Relaxed structures: R-3m B6P(10-11) on Imma Zn2SnO4(010) [spinel (110)]

2 cells of B6P(10-11) on 1 of Zn2SnO4(010), with [1-210] along [100]; the film is strained by +0.7% and +0.2% in the plane and −0.1% along its normal. The learned potential PET-MAD placed the film on the substrate, for up to three pairs of terminations. DFT then relaxed up to 6 Å on each side of the interface, with the rest of the substrate held and the rest of the film rigid, and the same atoms of each slab alone.

The interface (96 B, 64 O, 16 P, 16 Sn and 32 Zn atoms), relaxed in r2SCAN+rVV10:
224
Lattice="5.9844 0 0 0 8.6596 0 0 0 56" pbc="T T F"
O 1.538 4.571 6.63
O 4.448 4.571 6.628
O 1.453 8.418 6.628
O 4.529 8.416 6.629
Zn 1.496 6.496 6.866
Zn 4.489 6.494 6.864
Zn 2.992 0.754 7.059
Zn 0.001 3.574 7.059
Sn 0 0.033 8.019
Sn 2.994 4.294 8.019
O 5.983 2.065 8.205
O 2.991 2.263 8.206
O 2.993 6.356 8.178
O 0.001 6.633 8.178
O 1.391 0.06 9.666
O 4.593 0.06 9.666
Zn 1.496 2.165 9.719
Zn 4.488 2.165 9.72
O 1.601 4.268 9.666
O 4.385 4.269 9.667
Zn 0 5.482 9.753
Zn 2.993 7.506 9.752
O 5.983 2.042 11.145
O 2.991 2.287 11.146
Sn 0 0 11.225
Sn 2.992 4.33 11.225
O 2.992 6.368 11.331
O 0 6.622 11.331
Zn 2.992 1.222 12.784
Zn 0 3.108 12.784
O 1.593 4.335 12.784
O 4.391 4.335 12.784
Zn 1.496 6.495 12.784
Zn 4.488 6.495 12.784
O 1.399 8.654 12.784
O 4.585 8.654 12.784
O 2.992 6.368 14.238
O 0 6.622 14.238
Sn 0 0 14.343
Sn 2.992 4.33 14.343
O 0 2.038 14.449
O 2.992 2.292 14.449
O 1.399 0.006 15.902
O 4.585 0.006 15.902
Zn 1.496 2.165 15.902
Zn 4.488 2.165 15.902
O 1.593 4.324 15.902
O 4.391 4.324 15.902
Zn 0 5.552 15.902
Zn 2.992 7.438 15.902
O 0 2.038 17.356
O 2.992 2.292 17.356
Sn 0 0 17.461
Sn 2.992 4.33 17.461
O 2.992 6.368 17.567
O 0 6.622 17.567
Zn 2.992 1.222 19.02
Zn 0 3.108 19.02
O 1.593 4.335 19.02
O 4.391 4.335 19.02
Zn 1.496 6.495 19.02
Zn 4.488 6.495 19.02
O 1.399 8.654 19.02
O 4.585 8.654 19.02
O 2.992 6.368 20.474
O 0 6.622 20.474
Sn 0 0 20.579
Sn 2.992 4.33 20.579
O 0 2.038 20.685
O 2.992 2.292 20.685
O 1.399 0.006 22.138
O 4.585 0.006 22.138
Zn 1.496 2.165 22.138
Zn 4.488 2.165 22.138
O 1.593 4.324 22.138
O 4.391 4.324 22.138
Zn 0 5.552 22.138
Zn 2.992 7.438 22.138
O 0 2.038 23.592
O 2.992 2.292 23.592
Sn 0 0 23.697
Sn 2.992 4.33 23.697
O 2.992 6.368 23.803
O 0 6.622 23.803
O 1.403 0.003 25.25
O 4.578 0.003 25.248
Zn 2.99 1.24 25.256
Zn 5.983 3.094 25.266
O 1.593 4.324 25.256
O 4.389 4.324 25.257
Zn 1.479 6.485 25.252
Zn 4.503 6.484 25.253
O 2.99 6.358 26.652
O 5.983 6.643 26.743
Sn 5.981 0.052 26.778
Sn 2.989 4.308 26.797
O 5.98 2.081 26.949
O 2.987 2.268 26.969
Zn 2.987 7.63 28.111
O 1.356 0.049 28.334
O 4.618 0.046 28.333
O 1.645 4.331 28.376
O 4.337 4.331 28.372
Zn 0 5.458 28.377
Zn 1.542 2.181 28.463
Zn 4.424 2.174 28.461
O 5.973 2.101 29.808
O 2.975 6.667 29.803
Sn 2.998 4.665 29.921
Sn 5.98 8.577 29.883
O 2.981 2.027 29.987
O 5.966 6.338 30.097
P 5.966 3.255 31.089
P 2.973 7.684 31.181
B 2.976 2.123 31.444
B 5.966 6.402 31.56
B 2.975 3.832 31.881
B 5.966 8.139 31.936
B 1.538 2.916 32.206
B 4.411 2.913 32.209
B 1.42 7.247 32.263
B 4.527 7.249 32.262
B 2.025 1.39 33.008
B 3.923 1.39 33.009
B 0.935 5.714 33.037
B 5.013 5.714 33.037
B 0.926 0.06 33.22
B 5.021 0.061 33.22
B 2.03 4.383 33.198
B 3.919 4.383 33.199
B 1.57 2.857 33.963
B 4.377 2.856 33.963
B 1.385 7.192 33.997
B 4.562 7.193 33.997
B 2.974 1.915 34.416
B 5.966 6.244 34.442
B 2.974 3.71 34.658
B 5.966 8.043 34.676
P 5.965 2.953 35.023
P 2.973 7.29 35.043
P 2.975 0.701 35.919
P 5.968 5.021 35.925
B 2.974 4.267 36.299
B 5.966 8.597 36.299
B 5.966 1.739 36.503
B 2.974 6.069 36.503
B 1.371 0.798 36.976
B 4.584 0.781 36.971
B 1.592 5.111 36.971
B 4.363 5.128 36.976
B 2.033 3.61 37.788
B 3.909 3.611 37.785
B 0.917 7.941 37.785
B 5.025 7.94 37.788
B 0.918 2.276 37.906
B 5.025 2.273 37.905
B 2.033 6.603 37.905
B 3.91 6.606 37.906
B 1.363 0.772 38.722
B 4.575 0.758 38.719
B 1.583 5.088 38.719
B 4.355 5.101 38.722
B 2.972 4.146 39.191
B 5.964 8.476 39.191
B 5.962 1.618 39.395
B 2.97 5.948 39.395
P 2.972 0.868 39.759
P 5.964 5.197 39.759
P 2.971 2.927 40.665
P 5.963 7.257 40.665
B 5.966 2.178 41.03
B 2.974 6.508 41.03
B 5.966 3.979 41.234
B 2.974 8.309 41.234
B 1.371 3.038 41.707
B 4.584 3.022 41.703
B 1.592 7.351 41.703
B 4.363 7.368 41.707
B 0.917 1.522 42.516
B 5.025 1.521 42.52
B 2.033 5.851 42.52
B 3.909 5.852 42.516
B 2.033 0.183 42.636
B 3.91 0.187 42.638
B 0.918 4.517 42.638
B 5.025 4.513 42.636
B 1.363 3.012 43.453
B 4.575 2.999 43.45
B 1.583 7.328 43.45
B 4.355 7.342 43.453
B 5.964 2.056 43.922
B 2.972 6.386 43.922
B 5.962 3.859 44.126
B 2.97 8.188 44.126
P 2.972 3.108 44.491
P 5.964 7.438 44.491
P 5.965 0.837 45.38
P 2.973 5.167 45.38
B 2.971 0.102 45.784
B 5.964 4.431 45.784
B 2.971 1.885 45.965
B 5.964 6.215 45.965
B 1.566 0.946 46.43
B 4.38 0.945 46.43
B 1.388 5.274 46.43
B 4.558 5.276 46.43
B 1.982 2.441 47.334
B 3.962 2.442 47.334
B 0.92 3.775 47.264
B 5.021 3.777 47.266
B 0.97 6.772 47.334
B 4.974 6.771 47.334
B 2.029 8.107 47.266
B 3.913 8.105 47.264
B 1.488 0.929 48.206
B 4.455 0.931 48.207
B 1.463 5.261 48.207
B 4.481 5.259 48.206
B 2.973 0.119 48.56
B 2.973 1.768 48.609
B 5.966 4.449 48.56
B 5.965 6.098 48.609
P 5.965 0.827 49.403
P 2.972 5.156 49.403

The strained slab of R-3m B6P(10-11) alone (96 B and 16 P atoms), relaxed in r2SCAN+rVV10:
112
Lattice="5.9844 0 0 0 8.6596 0 0 0 32" pbc="T T F"
P 5.962 1.839 6.8
P 2.968 8.188 6.798
B 2.969 3.249 7.524
B 5.96 6.784 7.499
B 2.969 1.454 7.599
B 5.961 8.572 7.625
B 1.488 2.519 7.882
B 4.45 2.518 7.881
B 1.455 7.534 7.893
B 4.481 7.535 7.893
B 2.013 4.271 8.621
B 3.926 4.27 8.621
B 0.973 5.762 8.555
B 4.963 5.763 8.556
B 0.89 0.05 9.129
B 5.047 0.05 9.129
B 2.005 1.313 9.07
B 3.933 1.312 9.069
B 1.555 2.884 9.679
B 4.383 2.883 9.678
B 1.394 7.142 9.67
B 4.543 7.143 9.671
B 5.961 6.16 10.056
B 2.969 2.029 10.3
B 2.97 3.769 10.295
B 5.961 7.91 10.427
P 5.96 2.979 10.741
P 2.967 7.266 10.735
P 5.963 5.011 11.607
P 2.971 0.71 11.671
B 2.969 4.265 12.003
B 5.961 8.595 12.003
B 5.961 1.737 12.207
B 2.969 6.067 12.207
B 1.366 0.796 12.68
B 4.579 0.779 12.676
B 1.587 5.109 12.676
B 4.358 5.126 12.68
B 2.028 3.608 13.493
B 3.904 3.609 13.49
B 0.912 7.939 13.49
B 5.02 7.938 13.493
B 0.913 2.275 13.611
B 5.02 2.271 13.61
B 2.028 6.601 13.61
B 3.905 6.604 13.611
B 1.358 0.77 14.427
B 4.57 0.756 14.424
B 1.578 5.086 14.424
B 4.35 5.1 14.427
B 2.967 4.144 14.895
B 5.959 8.474 14.895
B 5.957 1.616 15.099
B 2.965 5.946 15.099
P 2.967 0.866 15.464
P 5.959 5.196 15.464
P 2.966 2.925 16.37
P 5.958 7.255 16.37
B 5.961 2.176 16.735
B 2.969 6.506 16.735
B 5.961 3.978 16.939
B 2.969 8.307 16.939
B 1.366 3.037 17.412
B 4.579 3.02 17.407
B 1.587 7.35 17.407
B 4.358 7.366 17.412
B 0.912 1.52 18.221
B 5.02 1.519 18.224
B 2.028 5.849 18.224
B 3.904 5.85 18.221
B 2.028 0.182 18.341
B 3.905 0.185 18.342
B 0.913 4.515 18.342
B 5.02 4.511 18.341
B 1.358 3.01 19.158
B 4.57 2.997 19.155
B 1.578 7.327 19.155
B 4.35 7.34 19.158
B 5.959 2.054 19.627
B 2.967 6.384 19.627
B 5.957 3.857 19.831
B 2.965 8.187 19.831
P 2.967 3.106 20.195
P 5.959 7.436 20.195
P 5.96 0.835 21.084
P 2.968 5.165 21.084
B 2.966 0.1 21.489
B 5.959 4.43 21.489
B 2.966 1.883 21.67
B 5.959 6.213 21.67
B 1.561 0.944 22.135
B 4.375 0.943 22.134
B 1.383 5.272 22.134
B 4.553 5.274 22.135
B 1.977 2.44 23.039
B 3.957 2.441 23.039
B 0.915 3.773 22.969
B 5.016 3.775 22.97
B 0.965 6.77 23.039
B 4.969 6.769 23.039
B 2.024 8.105 22.97
B 3.908 8.103 22.969
B 1.483 0.927 23.911
B 4.45 0.929 23.912
B 1.458 5.259 23.912
B 4.476 5.257 23.911
B 2.968 0.117 24.264
B 2.968 1.766 24.313
B 5.961 4.447 24.264
B 5.96 6.096 24.313
P 5.96 0.825 25.108
P 2.967 5.154 25.108

The interface (96 B, 64 O, 16 P, 16 Sn and 32 Zn atoms), relaxed in r2SCAN+rVV10:
224
Lattice="5.9844 0 0 0 8.6596 0 0 0 56" pbc="T T F"
O 0.005 2.157 6.575
O 2.995 2.173 6.571
O 2.994 6.004 6.665
O 0.005 6.984 6.668
Sn 0.003 0.271 6.813
Sn 2.993 4.059 6.811
Zn 4.493 6.492 8.05
Zn 1.502 6.497 8.051
O 1.439 0.024 8.289
O 4.549 0.022 8.286
Zn 2.995 1.258 8.304
Zn 0.001 3.07 8.308
O 1.557 4.306 8.287
O 4.429 4.306 8.288
O 2.991 6.412 9.604
O 5.983 6.577 9.604
Sn 2.993 4.396 9.828
Sn 0 8.593 9.827
O 0 1.984 9.942
O 2.993 2.345 9.939
Zn 0.001 5.582 11.327
Zn 2.993 7.408 11.328
Zn 1.499 2.163 11.357
Zn 4.491 2.166 11.358
O 1.59 4.351 11.368
O 4.395 4.352 11.368
O 1.402 8.638 11.368
O 4.583 8.639 11.367
O 0 2.038 12.81
O 2.992 2.292 12.81
Sn 0 0 12.916
Sn 2.992 4.33 12.916
O 2.992 6.368 13.021
O 0 6.622 13.021
Zn 2.992 1.222 14.475
Zn 0 3.108 14.475
O 1.593 4.335 14.475
O 4.391 4.335 14.475
Zn 1.496 6.495 14.475
Zn 4.488 6.495 14.475
O 1.399 8.654 14.475
O 4.585 8.654 14.475
O 2.992 6.368 15.928
O 0 6.622 15.928
Sn 0 0 16.034
Sn 2.992 4.33 16.034
O 0 2.038 16.139
O 2.992 2.292 16.139
O 1.399 0.006 17.593
O 4.585 0.006 17.593
Zn 1.496 2.165 17.593
Zn 4.488 2.165 17.593
O 1.593 4.324 17.593
O 4.391 4.324 17.593
Zn 0 5.552 17.593
Zn 2.992 7.438 17.593
O 0 2.038 19.046
O 2.992 2.292 19.046
Sn 0 0 19.152
Sn 2.992 4.33 19.152
O 2.992 6.368 19.257
O 0 6.622 19.257
Zn 2.992 1.222 20.711
Zn 0 3.108 20.711
O 1.593 4.335 20.711
O 4.391 4.335 20.711
Zn 1.496 6.495 20.711
Zn 4.488 6.495 20.711
O 1.399 8.654 20.711
O 4.585 8.654 20.711
O 2.992 6.368 22.164
O 0 6.622 22.164
Sn 0 0 22.27
Sn 2.992 4.33 22.27
O 0 2.038 22.375
O 2.992 2.292 22.375
O 1.399 0.006 23.829
O 4.585 0.006 23.829
Zn 1.496 2.165 23.829
Zn 4.488 2.165 23.829
O 1.593 4.324 23.829
O 4.391 4.324 23.829
Zn 0 5.552 23.829
Zn 2.992 7.438 23.829
O 0.006 2.04 25.258
O 2.997 2.298 25.273
Sn 0.001 0.01 25.395
Sn 2.995 4.332 25.381
O 2.984 6.37 25.481
O 5.969 6.633 25.479
Zn 5.97 3.172 26.844
Zn 3.004 1.199 26.903
O 1.569 4.356 26.901
Zn 1.454 6.481 26.907
Zn 4.442 6.552 26.909
O 4.615 0.032 26.962
O 4.36 4.335 26.976
O 1.413 8.641 26.969
O 2.954 6.34 28.34
O 5.916 6.672 28.325
O 0.041 2.036 28.492
O 2.912 2.329 28.539
Sn 2.915 4.356 28.508
Sn 0.065 0.016 28.564
Zn 4.558 2.357 29.725
O 1.373 4.298 29.89
Zn 1.437 2.311 29.974
O 4.439 8.48 29.955
Zn 5.364 6.322 30.112
O 4.278 4.169 30.151
Zn 2.913 7.026 30.191
O 1.294 8.186 30.235
P 1.339 5.308 31.213
P 4.337 0.868 31.29
B 4.26 4.307 31.63
B 1.28 8.57 31.652
B 1.312 1.661 31.829
B 4.268 6.061 31.858
B 2.709 0.724 32.3
B 5.899 0.735 32.339
B 2.881 5.093 32.328
B 5.702 5.092 32.288
B 3.355 3.548 33.092
B 5.247 3.551 33.077
B 0.364 7.878 33.139
B 2.249 7.877 33.132
B 0.386 2.221 33.214
B 2.248 2.215 33.214
B 3.368 6.562 33.262
B 5.231 6.558 33.252
B 2.715 0.705 34.043
B 5.704 5.033 34.031
B 5.907 0.712 34.062
B 2.906 5.031 34.051
B 4.308 4.082 34.492
B 1.316 8.427 34.524
B 1.321 1.567 34.717
B 4.309 5.883 34.723
P 4.307 0.809 35.094
P 1.31 5.136 35.09
P 4.311 2.871 35.986
P 1.319 7.202 35.995
B 1.317 2.116 36.358
B 4.309 6.446 36.358
B 1.317 3.918 36.562
B 4.309 8.247 36.562
B 2.706 2.977 37.035
B 5.92 2.96 37.031
B 2.928 7.29 37.031
B 5.699 7.306 37.035
B 0.376 1.459 37.848
B 2.253 1.46 37.844
B 3.368 5.789 37.848
B 5.245 5.79 37.844
B 3.368 0.122 37.965
B 5.246 0.125 37.966
B 0.376 4.451 37.965
B 2.254 4.455 37.966
B 5.91 2.937 38.779
B 2.699 2.95 38.782
B 2.918 7.267 38.779
B 5.691 7.28 38.782
B 1.315 1.994 39.25
B 4.307 6.324 39.25
B 1.313 3.797 39.454
B 4.305 8.127 39.454
P 4.308 3.046 39.819
P 1.315 7.376 39.819
P 1.315 0.776 40.725
P 4.307 5.105 40.725
B 4.309 0.027 41.09
B 1.317 4.356 41.09
B 4.309 1.828 41.294
B 1.317 6.158 41.294
B 2.928 0.871 41.763
B 5.699 0.887 41.767
B 2.706 5.217 41.767
B 5.92 5.2 41.763
B 0.376 3.699 42.579
B 2.253 3.7 42.576
B 3.368 8.029 42.579
B 5.245 8.03 42.576
B 3.368 2.362 42.696
B 5.246 2.366 42.697
B 0.376 6.692 42.696
B 2.254 6.695 42.697
B 2.918 0.847 43.51
B 5.691 0.861 43.513
B 2.699 5.191 43.513
B 5.91 5.177 43.51
B 1.315 4.235 43.982
B 4.307 8.565 43.982
B 4.305 1.707 44.185
B 1.313 6.037 44.185
P 1.315 0.957 44.55
P 4.308 5.287 44.55
P 1.316 3.016 45.439
P 4.309 7.345 45.439
B 4.307 2.28 45.844
B 1.315 6.61 45.844
B 4.307 4.063 46.025
B 1.315 8.393 46.025
B 2.901 3.125 46.49
B 5.715 3.123 46.489
B 2.723 7.453 46.489
B 5.893 7.454 46.49
B 3.365 1.626 47.325
B 5.248 1.624 47.324
B 0.372 5.956 47.325
B 2.256 5.953 47.324
B 0.325 0.29 47.394
B 2.305 0.291 47.394
B 3.317 4.62 47.394
B 5.297 4.621 47.394
B 2.824 3.108 48.266
B 5.791 3.11 48.266
B 2.799 7.439 48.266
B 5.816 7.438 48.266
B 4.309 2.297 48.619
B 1.317 6.627 48.619
B 4.308 3.946 48.668
B 1.316 8.276 48.668
P 1.316 3.005 49.463
P 4.308 7.335 49.463
